Relaxed structures: Bi2Ge2O7

In Bi2Ge2O7, a fraction x of the Bi atoms was replaced by Sb. Every composition used one cell of 11 atoms with 2 of these sites, and the atoms and the lattice relaxed.

Bi2Ge2O7 (C2/m), unstable to distortion according to a learned potential, relaxed in PBEsol (VASP):
{"group": "C2/m", "cell": {"a": 7.296, "b": 9.183, "c": 4.945, "beta": 99.78}, "sites": [["Bi", "4g", 0, 0.3002, 0], ["Ge", "4i", 0.2293, 0, 0.4291], ["O", "2c", 0, 0, 0.5], ["O", "4i", 0.1141, 0.5, 0.2544], ["O", "8j", 0.2428, 0.341, 0.7562]]}

Bi2Ge2O7 (C2/m), unstable to distortion according to a learned potential, relaxed in SG4 (VASP):
{"group": "C2/m", "cell": {"a": 7.285, "b": 9.235, "c": 4.941, "beta": 99.93}, "sites": [["Bi", "4g", 0, 0.3016, 0], ["Ge", "4i", 0.2287, 0, 0.4273], ["O", "2c", 0, 0, 0.5], ["O", "4i", 0.114, 0.5, 0.256], ["O", "8j", 0.2438, 0.3419, 0.7578]]}

BiSbGe2O7 (C2), unstable to distortion according to a learned potential, relaxed in PBEsol (VASP):
{"group": "C2", "cell": {"a": 7.255, "b": 8.904, "c": 4.897, "beta": 98.85}, "sites": [["Bi", "2a", 0, 0.7075, 0], ["Ge", "4c", 0.2325, 0.9997, 0.4371], ["O", "2b", 0, 0.9778, 0.5], ["O", "4c", 0.1153, 0.4916, 0.2394], ["O", "4c", 0.2295, 0.6697, 0.7216], ["O", "4c", 0.2328, 0.3441, 0.7706], ["Sb", "2a", 0, 0.3045, 0]]}

BiSbGe2O7 (C2), unstable to distortion according to a learned potential, relaxed in r2SCAN (VASP):
{"group": "C2", "cell": {"a": 7.275, "b": 8.842, "c": 4.9, "beta": 98.54}, "sites": [["Bi", "2a", 0, 0.7085, 0], ["Ge", "4c", 0.2332, 0.9992, 0.4411], ["O", "2b", 0, 0.9826, 0.5], ["O", "4c", 0.1185, 0.489, 0.2341], ["O", "4c", 0.2214, 0.6693, 0.7124], ["O", "4c", 0.23, 0.3445, 0.7683], ["Sb", "2a", 0, 0.3047, 0]]}

BiSbGe2O7 (C2), unstable to distortion according to a learned potential, relaxed in SG4 (VASP):
{"group": "C2", "cell": {"a": 7.242, "b": 8.982, "c": 4.887, "beta": 99.02}, "sites": [["Bi", "2a", 0, 0.7057, 0], ["Ge", "4c", 0.2319, 0.9997, 0.4348], ["O", "2b", 0, 0.978, 0.5], ["O", "4c", 0.1148, 0.491, 0.2412], ["O", "4c", 0.2297, 0.6686, 0.7213], ["O", "4c", 0.2347, 0.3457, 0.7739], ["Sb", "2a", 0, 0.3065, 0]]}

Sb2Ge2O7 (C2/m), unstable to distortion according to a learned potential, relaxed in PBEsol (VASP):
{"group": "C2/m", "cell": {"a": 7.23, "b": 8.313, "c": 4.926, "beta": 97.78}, "sites": [["Ge", "4i", 0.2373, 0, 0.4498], ["O", "2c", 0, 0, 0.5], ["O", "4i", 0.1203, 0.5, 0.2201], ["O", "8j", 0.2154, 0.3278, 0.7343], ["Sb", "4g", 0, 0.2909, 0]]}

Sb2Ge2O7 (C2/m), unstable to distortion according to a learned potential, relaxed in r2SCAN (VASP):
{"group": "C2/m", "cell": {"a": 7.234, "b": 8.271, "c": 4.926, "beta": 97.5}, "sites": [["Ge", "4i", 0.2374, 0, 0.4533], ["O", "2c", 0, 0, 0.5], ["O", "4i", 0.1238, 0.5, 0.2143], ["O", "8j", 0.2094, 0.3287, 0.7292], ["Sb", "4g", 0, 0.292, 0]]}

Sb2Ge2O7 (C2/m), unstable to distortion according to a learned potential, relaxed in SG4 (VASP):
{"group": "C2/m", "cell": {"a": 7.221, "b": 8.329, "c": 4.921, "beta": 97.82}, "sites": [["Ge", "4i", 0.2371, 0, 0.4493], ["O", "2c", 0, 0, 0.5], ["O", "4i", 0.1207, 0.5, 0.22], ["O", "8j", 0.215, 0.3283, 0.7341], ["Sb", "4g", 0, 0.2916, 0]]}
